Relaxed structures from a DFT study of the reaction SiH2* → SiH* + H* (decomposition of an adsorbed fragment; the group's H moves to a surface Si atom that is bonded to its site) bridging neighbouring atoms of two dimers in one row (Si and Si) on otherwise clean Si(001)-2×1, with one Ge atom just under the site

They can include metastable forms and reference structures, such as a clean host or a free molecule. Learned potentials proposed many of the starting structures, and made any amorphous part.

A slab (GeH34Si112), relaxed in r2SCAN+rVV10 with the first 64 atoms held:
147
Lattice="15.3748 0 0 0 15.3748 0 0 0 25" pbc="T T F"
H 1.922 0.789 6
H 5.766 0.789 6
H 9.609 0.789 6
H 13.453 0.789 6
H 1.922 3.055 6
H 5.766 3.055 6
H 9.609 3.055 6
H 13.453 3.055 6
H 1.922 4.633 6
H 5.766 4.633 6
H 9.609 4.633 6
H 13.453 4.633 6
H 1.922 6.899 6
H 5.766 6.899 6
H 9.609 6.899 6
H 13.453 6.899 6
H 1.922 8.476 6
H 5.766 8.476 6
H 9.609 8.476 6
H 13.453 8.476 6
H 1.922 10.742 6
H 5.766 10.742 6
H 9.609 10.742 6
H 13.453 10.742 6
H 1.922 12.32 6
H 5.766 12.32 6
H 9.609 12.32 6
H 13.453 12.32 6
H 1.922 14.586 6
H 5.766 14.586 6
H 9.609 14.586 6
H 13.453 14.586 6
Si 1.922 1.922 6.968
Si 5.766 1.922 6.968
Si 9.609 1.922 6.968
Si 13.453 1.922 6.968
Si 1.922 5.766 6.968
Si 5.766 5.766 6.968
Si 9.609 5.766 6.968
Si 13.453 5.766 6.968
Si 1.922 9.609 6.968
Si 5.766 9.609 6.968
Si 9.609 9.609 6.968
Si 13.453 9.609 6.968
Si 1.922 13.453 6.968
Si 5.766 13.453 6.968
Si 9.609 13.453 6.968
Si 13.453 13.453 6.968
Si 0 1.922 8.327
Si 3.844 1.922 8.327
Si 7.687 1.922 8.327
Si 11.531 1.922 8.327
Si 0 5.766 8.327
Si 3.844 5.766 8.327
Si 7.687 5.766 8.327
Si 11.531 5.766 8.327
Si 0 9.609 8.327
Si 3.844 9.609 8.327
Si 7.687 9.609 8.327
Si 11.531 9.609 8.327
Si 0 13.453 8.327
Si 3.844 13.453 8.327
Si 7.687 13.453 8.327
Si 11.531 13.453 8.327
Si 15.341 0.001 9.692
Si 3.872 3.842 9.694
Si 7.648 3.846 9.697
Si 11.555 3.849 9.69
Si 15.32 3.844 9.675
Si 3.876 7.682 9.659
Si 7.66 7.688 9.673
Si 11.582 7.684 9.686
Si 15.339 7.686 9.687
Si 3.869 11.538 9.681
Si 7.657 11.533 9.691
Si 11.58 11.534 9.673
Si 15.333 11.533 9.671
Si 3.9 15.372 9.684
Si 7.653 15.372 9.684
Si 11.558 15.371 9.704
Si 1.943 -0.001 10.939
Si 1.895 3.84 10.941
Si 1.937 7.686 10.935
Si 9.615 7.69 10.94
Si 1.905 11.533 10.941
Si 9.631 11.554 10.944
Si 9.602 3.861 10.978
Si 9.588 15.359 10.976
Si 13.443 3.845 11.132
Si 5.758 7.674 11.086
Si 13.462 11.535 11.121
Si 5.752 11.554 11.126
Si 5.782 15.362 11.147
Si 5.76 3.83 11.156
Si 13.465 7.685 11.154
Si 13.456 15.372 11.154
Si 9.763 9.623 12.224
Si 1.921 1.919 12.27
Si 9.607 1.923 12.285
Si 1.904 5.766 12.261
Si 9.632 5.797 12.297
Si 1.938 9.606 12.262
Si 9.599 13.44 12.324
Si 1.927 13.454 12.27
Si 13.45 1.931 12.549
Si 5.703 5.781 12.523
Si 5.715 9.597 12.454
Si 13.48 9.625 12.534
Si 13.454 13.441 12.546
Si 5.772 1.903 12.567
Si 13.442 5.753 12.557
Si 5.787 13.446 12.584
Si 7.815 9.613 13.518
Si 3.737 1.804 13.808
Si 7.799 1.774 13.828
Si 0.102 2.027 13.802
Si 11.425 2.011 13.806
Si 0.097 5.653 13.804
Si 11.414 5.715 13.816
Si 3.707 5.879 13.798
Si 3.751 9.496 13.8
Si 0.124 9.718 13.791
Si 11.482 9.714 13.8
Si 0.108 13.335 13.8
Si 11.446 13.312 13.818
Si 3.743 13.566 13.803
Ge 7.726 5.818 13.852
Si 7.81 13.471 13.875
Si 2.853 3.836 14.534
Si 0.99 7.684 14.531
Si 2.871 11.532 14.528
Si 10.569 15.338 14.541
Si 0.98 15.369 14.536
Si 8.72 3.778 14.595
Si 10.939 7.732 14.949
Si 8.55 7.809 14.929
Si 8.651 11.464 14.866
Si 10.938 3.851 15.233
Si 0.633 3.84 15.258
Si 3.217 7.689 15.268
Si 0.65 11.523 15.256
Si 11.008 11.499 15.302
Si 8.352 15.334 15.26
Si 3.203 15.37 15.267
H 6.133 9.636 15.936
Si 7.635 9.673 16.006
H 11.376 7.739 16.376

A slab (GeH34Si112), relaxed in r2SCAN+rVV10 with the first 64 atoms held:
147
Lattice="15.3748 0 0 0 15.3748 0 0 0 25" pbc="T T F"
H 1.922 0.789 6
H 5.766 0.789 6
H 9.609 0.789 6
H 13.453 0.789 6
H 1.922 3.055 6
H 5.766 3.055 6
H 9.609 3.055 6
H 13.453 3.055 6
H 1.922 4.633 6
H 5.766 4.633 6
H 9.609 4.633 6
H 13.453 4.633 6
H 1.922 6.899 6
H 5.766 6.899 6
H 9.609 6.899 6
H 13.453 6.899 6
H 1.922 8.476 6
H 5.766 8.476 6
H 9.609 8.476 6
H 13.453 8.476 6
H 1.922 10.742 6
H 5.766 10.742 6
H 9.609 10.742 6
H 13.453 10.742 6
H 1.922 12.32 6
H 5.766 12.32 6
H 9.609 12.32 6
H 13.453 12.32 6
H 1.922 14.586 6
H 5.766 14.586 6
H 9.609 14.586 6
H 13.453 14.586 6
Si 1.922 1.922 6.968
Si 5.766 1.922 6.968
Si 9.609 1.922 6.968
Si 13.453 1.922 6.968
Si 1.922 5.766 6.968
Si 5.766 5.766 6.968
Si 9.609 5.766 6.968
Si 13.453 5.766 6.968
Si 1.922 9.609 6.968
Si 5.766 9.609 6.968
Si 9.609 9.609 6.968
Si 13.453 9.609 6.968
Si 1.922 13.453 6.968
Si 5.766 13.453 6.968
Si 9.609 13.453 6.968
Si 13.453 13.453 6.968
Si 0 1.922 8.327
Si 3.844 1.922 8.327
Si 7.687 1.922 8.327
Si 11.531 1.922 8.327
Si 0 5.766 8.327
Si 3.844 5.766 8.327
Si 7.687 5.766 8.327
Si 11.531 5.766 8.327
Si 0 9.609 8.327
Si 3.844 9.609 8.327
Si 7.687 9.609 8.327
Si 11.531 9.609 8.327
Si 0 13.453 8.327
Si 3.844 13.453 8.327
Si 7.687 13.453 8.327
Si 11.531 13.453 8.327
Si 3.887 0.002 9.674
Si 15.326 3.841 9.672
Si 3.883 3.851 9.704
Si 7.648 3.851 9.707
Si 11.544 3.854 9.7
Si 3.878 7.678 9.661
Si 7.641 7.678 9.661
Si 11.584 7.672 9.675
Si 15.347 7.681 9.682
Si 3.877 11.538 9.686
Si 7.653 11.541 9.69
Si 11.581 11.543 9.664
Si 15.338 11.54 9.669
Si 7.662 15.368 9.693
Si 11.564 15.368 9.704
Si 15.33 15.368 9.703
Si 1.937 0.001 10.941
Si 1.9 3.843 10.94
Si 9.604 7.635 10.894
Si 1.94 7.685 10.938
Si 1.907 11.534 10.94
Si 9.635 11.568 10.924
Si 9.591 3.877 11.008
Si 9.611 15.348 10.99
Si 5.766 0.018 11.124
Si 13.447 3.829 11.122
Si 5.752 7.666 11.094
Si 13.472 7.667 11.136
Si 13.461 11.549 11.11
Si 5.757 11.553 11.142
Si 5.774 3.869 11.186
Si 13.439 15.349 11.181
Si 9.664 9.587 12.099
Si 1.918 1.922 12.269
Si 9.599 1.92 12.279
Si 1.915 5.765 12.267
Si 1.933 9.608 12.261
Si 1.913 13.454 12.269
Si 9.602 5.814 12.361
Si 9.598 13.424 12.363
Si 13.461 5.733 12.541
Si 5.725 9.578 12.463
Si 13.507 9.628 12.477
Si 5.764 1.925 12.56
Si 13.448 1.919 12.552
Si 5.757 5.818 12.597
Si 13.424 13.409 12.607
Si 5.749 13.493 12.55
Si 7.827 9.628 13.499
Si 11.452 9.572 13.596
Si 3.732 1.818 13.806
Si 7.795 1.858 13.808
Si 0.101 2.026 13.803
Si 11.416 1.988 13.799
Si 0.103 5.644 13.802
Si 11.444 5.671 13.799
Si 3.717 5.892 13.812
Si 3.748 9.498 13.794
Si 0.118 9.716 13.788
Si 0.105 13.328 13.815
Si 3.728 13.579 13.803
Si 7.759 13.609 13.829
Ge 7.769 5.982 14.044
Si 11.402 13.301 13.96
Si 2.855 3.85 14.54
Si 0.979 7.68 14.527
Si 2.876 11.534 14.528
Si 0.975 15.368 14.541
Si 8.714 3.866 14.594
Si 10.497 15.354 14.587
Si 8.223 11.513 14.765
Si 11.016 7.692 14.887
Si 10.601 11.263 14.973
Si 8.685 8.125 15.087
Si 10.934 3.827 15.217
Si 3.198 0.008 15.268
Si 8.282 0.045 15.267
Si 0.633 3.837 15.262
Si 3.198 7.701 15.27
Si 0.654 11.514 15.262
H 11.6 7.837 16.255
Si 9.016 10.182 16.498
H 9.031 10.344 17.986

A slab (GeH34Si112), relaxed in r2SCAN+rVV10 with the first 64 atoms held:
147
Lattice="15.3748 0 0 0 15.3748 0 0 0 25" pbc="T T F"
H 1.922 0.789 6
H 5.766 0.789 6
H 9.609 0.789 6
H 13.453 0.789 6
H 1.922 3.055 6
H 5.766 3.055 6
H 9.609 3.055 6
H 13.453 3.055 6
H 1.922 4.633 6
H 5.766 4.633 6
H 9.609 4.633 6
H 13.453 4.633 6
H 1.922 6.899 6
H 5.766 6.899 6
H 9.609 6.899 6
H 13.453 6.899 6
H 1.922 8.476 6
H 5.766 8.476 6
H 9.609 8.476 6
H 13.453 8.476 6
H 1.922 10.742 6
H 5.766 10.742 6
H 9.609 10.742 6
H 13.453 10.742 6
H 1.922 12.32 6
H 5.766 12.32 6
H 9.609 12.32 6
H 13.453 12.32 6
H 1.922 14.586 6
H 5.766 14.586 6
H 9.609 14.586 6
H 13.453 14.586 6
Si 1.922 1.922 6.968
Si 5.766 1.922 6.968
Si 9.609 1.922 6.968
Si 13.453 1.922 6.968
Si 1.922 5.766 6.968
Si 5.766 5.766 6.968
Si 9.609 5.766 6.968
Si 13.453 5.766 6.968
Si 1.922 9.609 6.968
Si 5.766 9.609 6.968
Si 9.609 9.609 6.968
Si 13.453 9.609 6.968
Si 1.922 13.453 6.968
Si 5.766 13.453 6.968
Si 9.609 13.453 6.968
Si 13.453 13.453 6.968
Si 0 1.922 8.327
Si 3.844 1.922 8.327
Si 7.687 1.922 8.327
Si 11.531 1.922 8.327
Si 0 5.766 8.327
Si 3.844 5.766 8.327
Si 7.687 5.766 8.327
Si 11.531 5.766 8.327
Si 0 9.609 8.327
Si 3.844 9.609 8.327
Si 7.687 9.609 8.327
Si 11.531 9.609 8.327
Si 0 13.453 8.327
Si 3.844 13.453 8.327
Si 7.687 13.453 8.327
Si 11.531 13.453 8.327
Si 3.907 0.001 9.684
Si 7.671 -0.001 9.689
Si 15.352 0 9.684
Si 3.867 3.846 9.695
Si 7.631 3.847 9.693
Si 11.536 3.847 9.696
Si 15.309 3.843 9.681
Si 3.894 7.682 9.667
Si 7.676 7.685 9.684
Si 11.599 7.685 9.681
Si 15.357 7.686 9.68
Si 3.851 11.537 9.673
Si 7.638 11.53 9.679
Si 11.563 11.535 9.677
Si 15.315 11.533 9.678
Si 11.577 15.369 9.696
Si 1.949 0.003 10.936
Si 1.889 3.844 10.94
Si 1.951 7.685 10.935
Si 9.645 7.663 10.944
Si 1.892 11.532 10.941
Si 9.6 11.524 10.936
Si 9.572 3.858 10.978
Si 9.619 15.359 10.977
Si 5.796 0.014 11.146
Si 13.424 3.844 11.141
Si 5.776 7.669 11.106
Si 13.488 7.683 11.138
Si 5.732 11.549 11.106
Si 13.438 11.533 11.137
Si 13.475 15.372 11.143
Si 5.748 3.854 11.161
Si 9.762 9.594 12.225
Si 1.921 1.921 12.267
Si 9.608 1.921 12.289
Si 1.911 5.767 12.266
Si 9.61 5.778 12.321
Si 1.937 9.606 12.262
Si 9.622 13.418 12.296
Si 1.917 13.457 12.265
Si 13.452 1.921 12.547
Si 13.446 5.763 12.549
Si 5.715 9.609 12.456
Si 13.479 9.608 12.533
Si 5.741 13.453 12.541
Si 5.775 1.93 12.571
Si 5.746 5.788 12.569
Si 13.447 13.452 12.553
Si 7.816 9.625 13.521
Si 3.734 1.819 13.804
Si 11.43 1.832 13.807
Si 0.104 2.025 13.801
Si 7.803 2.053 13.838
Si 0.098 5.657 13.803
Si 3.719 5.884 13.803
Si 11.44 5.9 13.826
Si 3.75 9.499 13.802
Si 11.481 9.512 13.802
Si 0.122 9.711 13.79
Si 0.104 13.344 13.801
Si 7.758 13.406 13.814
Si 11.416 13.498 13.807
Si 3.727 13.572 13.803
Ge 7.784 5.758 13.907
Si 2.845 3.849 14.535
Si 0.993 7.682 14.538
Si 2.863 11.533 14.526
Si 0.989 15.373 14.539
Si 8.717 0.033 14.567
Si 10.567 3.868 14.551
Si 8.68 7.798 14.899
Si 8.534 11.455 14.901
Si 10.923 11.493 14.946
Si 10.932 15.358 15.22
Si 3.214 0.008 15.27
Si 0.623 3.842 15.258
Si 8.36 3.842 15.311
Si 3.22 7.692 15.272
Si 11.037 7.727 15.31
Si 0.642 11.524 15.25
H 6.139 9.596 15.938
Si 7.641 9.594 16.008
H 11.348 11.489 16.377

A slab (GeH34Si112), relaxed in r2SCAN+rVV10 with the first 64 atoms held:
147
Lattice="15.3748 0 0 0 15.3748 0 0 0 25" pbc="T T F"
H 1.922 0.789 6
H 5.766 0.789 6
H 9.609 0.789 6
H 13.453 0.789 6
H 1.922 3.055 6
H 5.766 3.055 6
H 9.609 3.055 6
H 13.453 3.055 6
H 1.922 4.633 6
H 5.766 4.633 6
H 9.609 4.633 6
H 13.453 4.633 6
H 1.922 6.899 6
H 5.766 6.899 6
H 9.609 6.899 6
H 13.453 6.899 6
H 1.922 8.476 6
H 5.766 8.476 6
H 9.609 8.476 6
H 13.453 8.476 6
H 1.922 10.742 6
H 5.766 10.742 6
H 9.609 10.742 6
H 13.453 10.742 6
H 1.922 12.32 6
H 5.766 12.32 6
H 9.609 12.32 6
H 13.453 12.32 6
H 1.922 14.586 6
H 5.766 14.586 6
H 9.609 14.586 6
H 13.453 14.586 6
Si 1.922 1.922 6.968
Si 5.766 1.922 6.968
Si 9.609 1.922 6.968
Si 13.453 1.922 6.968
Si 1.922 5.766 6.968
Si 5.766 5.766 6.968
Si 9.609 5.766 6.968
Si 13.453 5.766 6.968
Si 1.922 9.609 6.968
Si 5.766 9.609 6.968
Si 9.609 9.609 6.968
Si 13.453 9.609 6.968
Si 1.922 13.453 6.968
Si 5.766 13.453 6.968
Si 9.609 13.453 6.968
Si 13.453 13.453 6.968
Si 0 1.922 8.327
Si 3.844 1.922 8.327
Si 7.687 1.922 8.327
Si 11.531 1.922 8.327
Si 0 5.766 8.327
Si 3.844 5.766 8.327
Si 7.687 5.766 8.327
Si 11.531 5.766 8.327
Si 0 9.609 8.327
Si 3.844 9.609 8.327
Si 7.687 9.609 8.327
Si 11.531 9.609 8.327
Si 0 13.453 8.327
Si 3.844 13.453 8.327
Si 7.687 13.453 8.327
Si 11.531 13.453 8.327
Si 3.912 -0.002 9.688
Si 7.677 0.001 9.693
Si 15.352 -0.001 9.689
Si 3.865 3.843 9.69
Si 7.633 3.848 9.693
Si 11.539 3.849 9.693
Si 15.313 3.842 9.677
Si 3.886 7.68 9.664
Si 7.667 7.686 9.677
Si 11.588 7.685 9.682
Si 15.35 7.687 9.682
Si 3.856 11.537 9.677
Si 7.643 11.529 9.682
Si 11.567 11.536 9.677
Si 15.32 11.534 9.676
Si 11.577 15.369 9.7
Si 1.953 -0.001 10.938
Si 1.891 3.84 10.939
Si 1.944 7.685 10.935
Si 9.629 7.697 10.942
Si 1.895 11.533 10.942
Si 9.606 11.555 10.936
Si 9.578 3.868 10.978
Si 9.624 15.368 10.986
Si 13.428 3.836 11.133
Si 5.767 7.663 11.099
Si 13.476 7.693 11.14
Si 5.738 11.545 11.112
Si 13.447 11.54 11.132
Si 5.744 3.837 11.154
Si 5.804 15.372 11.153
Si 13.474 15.364 11.151
Si 9.76 9.633 12.227
Si 1.924 1.919 12.268
Si 9.606 1.936 12.296
Si 1.906 5.764 12.26
Si 9.583 5.806 12.298
Si 1.937 9.605 12.262
Si 9.647 13.435 12.316
Si 1.924 13.455 12.27
Si 13.456 1.92 12.547
Si 5.723 5.772 12.548
Si 13.464 5.759 12.531
Si 5.714 9.597 12.453
Si 13.479 9.62 12.534
Si 5.777 1.916 12.572
Si 5.769 13.438 12.561
Si 13.435 13.446 12.566
Si 7.812 9.587 13.518
Si 3.737 1.811 13.808
Si 11.439 1.814 13.816
Si 0.108 2.021 13.801
Si 7.805 2.012 13.839
Si 0.102 5.652 13.804
Si 11.437 5.811 13.773
Si 3.709 5.874 13.798
Si 3.75 9.494 13.799
Si 0.122 9.717 13.791
Si 11.483 9.725 13.801
Si 0.103 13.339 13.8
Si 7.791 13.354 13.844
Si 11.419 13.397 13.837
Si 3.74 13.564 13.804
Ge 7.753 5.703 13.883
Si 2.842 3.838 14.537
Si 0.991 7.685 14.53
Si 2.869 11.529 14.529
Si 0.991 15.364 14.537
Si 10.513 3.814 14.557
Si 8.732 15.366 14.57
Si 8.478 7.773 14.915
Si 8.726 11.429 14.888
Si 10.866 7.767 14.962
Si 10.945 15.319 15.178
Si 3.216 -0.001 15.269
Si 0.62 3.836 15.264
Si 8.314 3.811 15.323
Si 3.216 7.686 15.266
Si 0.648 11.525 15.253
Si 11.071 11.532 15.277
H 6.135 9.72 15.918
Si 7.635 9.679 16.001
H 11.339 7.725 16.376

A slab (GeH34Si112), relaxed in r2SCAN+rVV10 with the first 64 atoms held:
147
Lattice="15.3748 0 0 0 15.3748 0 0 0 25" pbc="T T F"
H 1.922 0.789 6
H 5.766 0.789 6
H 9.609 0.789 6
H 13.453 0.789 6
H 1.922 3.055 6
H 5.766 3.055 6
H 9.609 3.055 6
H 13.453 3.055 6
H 1.922 4.633 6
H 5.766 4.633 6
H 9.609 4.633 6
H 13.453 4.633 6
H 1.922 6.899 6
H 5.766 6.899 6
H 9.609 6.899 6
H 13.453 6.899 6
H 1.922 8.476 6
H 5.766 8.476 6
H 9.609 8.476 6
H 13.453 8.476 6
H 1.922 10.742 6
H 5.766 10.742 6
H 9.609 10.742 6
H 13.453 10.742 6
H 1.922 12.32 6
H 5.766 12.32 6
H 9.609 12.32 6
H 13.453 12.32 6
H 1.922 14.586 6
H 5.766 14.586 6
H 9.609 14.586 6
H 13.453 14.586 6
Si 1.922 1.922 6.968
Si 5.766 1.922 6.968
Si 9.609 1.922 6.968
Si 13.453 1.922 6.968
Si 1.922 5.766 6.968
Si 5.766 5.766 6.968
Si 9.609 5.766 6.968
Si 13.453 5.766 6.968
Si 1.922 9.609 6.968
Si 5.766 9.609 6.968
Si 9.609 9.609 6.968
Si 13.453 9.609 6.968
Si 1.922 13.453 6.968
Si 5.766 13.453 6.968
Si 9.609 13.453 6.968
Si 13.453 13.453 6.968
Si 0 1.922 8.327
Si 3.844 1.922 8.327
Si 7.687 1.922 8.327
Si 11.531 1.922 8.327
Si 0 5.766 8.327
Si 3.844 5.766 8.327
Si 7.687 5.766 8.327
Si 11.531 5.766 8.327
Si 0 9.609 8.327
Si 3.844 9.609 8.327
Si 7.687 9.609 8.327
Si 11.531 9.609 8.327
Si 0 13.453 8.327
Si 3.844 13.453 8.327
Si 7.687 13.453 8.327
Si 11.531 13.453 8.327
Si 3.896 0.006 9.677
Si 15.319 3.838 9.674
Si 3.878 3.85 9.702
Si 7.634 3.85 9.704
Si 11.526 3.851 9.706
Si 3.891 7.677 9.665
Si 7.651 7.676 9.666
Si 11.6 7.676 9.667
Si 15.362 7.684 9.676
Si 3.862 11.536 9.681
Si 7.64 11.537 9.68
Si 11.571 11.545 9.669
Si 15.324 11.541 9.673
Si 7.681 15.372 9.7
Si 11.577 15.369 9.703
Si 15.336 15.368 9.701
Si 1.942 -0.001 10.94
Si 1.896 3.842 10.939
Si 9.629 7.645 10.885
Si 1.951 7.685 10.939
Si 1.896 11.533 10.94
Si 9.612 11.562 10.916
Si 9.564 3.877 11.014
Si 9.637 15.354 11.002
Si 5.783 0.03 11.127
Si 13.433 3.818 11.122
Si 5.765 7.656 11.107
Si 13.488 7.678 11.12
Si 5.742 11.539 11.125
Si 13.447 11.56 11.123
Si 5.761 3.873 11.187
Si 13.452 15.342 11.182
Si 9.666 9.588 12.101
Si 1.921 1.921 12.266
Si 9.608 1.926 12.314
Si 1.922 5.764 12.265
Si 9.578 5.83 12.344
Si 1.934 9.609 12.264
Si 9.628 13.412 12.349
Si 1.903 13.454 12.269
Si 13.492 5.739 12.507
Si 5.729 9.576 12.463
Si 13.507 9.628 12.475
Si 5.715 13.484 12.516
Si 5.77 1.936 12.573
Si 13.45 1.91 12.56
Si 5.778 5.808 12.622
Si 13.398 13.419 12.634
Si 7.83 9.605 13.5
Si 11.455 9.591 13.596
Si 11.481 5.762 13.746
Si 3.731 1.822 13.808
Si 11.436 1.79 13.844
Si 0.107 2.02 13.803
Si 0.112 5.646 13.8
Si 3.723 5.887 13.812
Si 3.75 9.497 13.795
Si 0.116 9.72 13.789
Si 0.095 13.331 13.818
Si 7.718 13.502 13.778
Si 3.717 13.575 13.8
Si 7.791 2.07 13.856
Ge 7.821 5.865 14.038
Si 11.352 13.412 13.967
Si 2.846 3.852 14.542
Si 0.981 7.685 14.526
Si 2.867 11.53 14.524
Si 0.985 15.363 14.543
Si 8.702 0.067 14.601
Si 10.534 3.802 14.578
Si 8.277 11.475 14.768
Si 10.963 7.727 14.891
Si 10.649 11.298 14.974
Si 8.629 8.074 15.096
Si 3.209 0.007 15.27
Si 0.623 3.835 15.264
Si 8.344 3.86 15.327
Si 3.199 7.698 15.267
Si 0.648 11.517 15.266
Si 10.909 15.345 15.285
H 11.582 7.813 16.248
Si 9.074 10.14 16.487
H 9.08 10.295 17.975
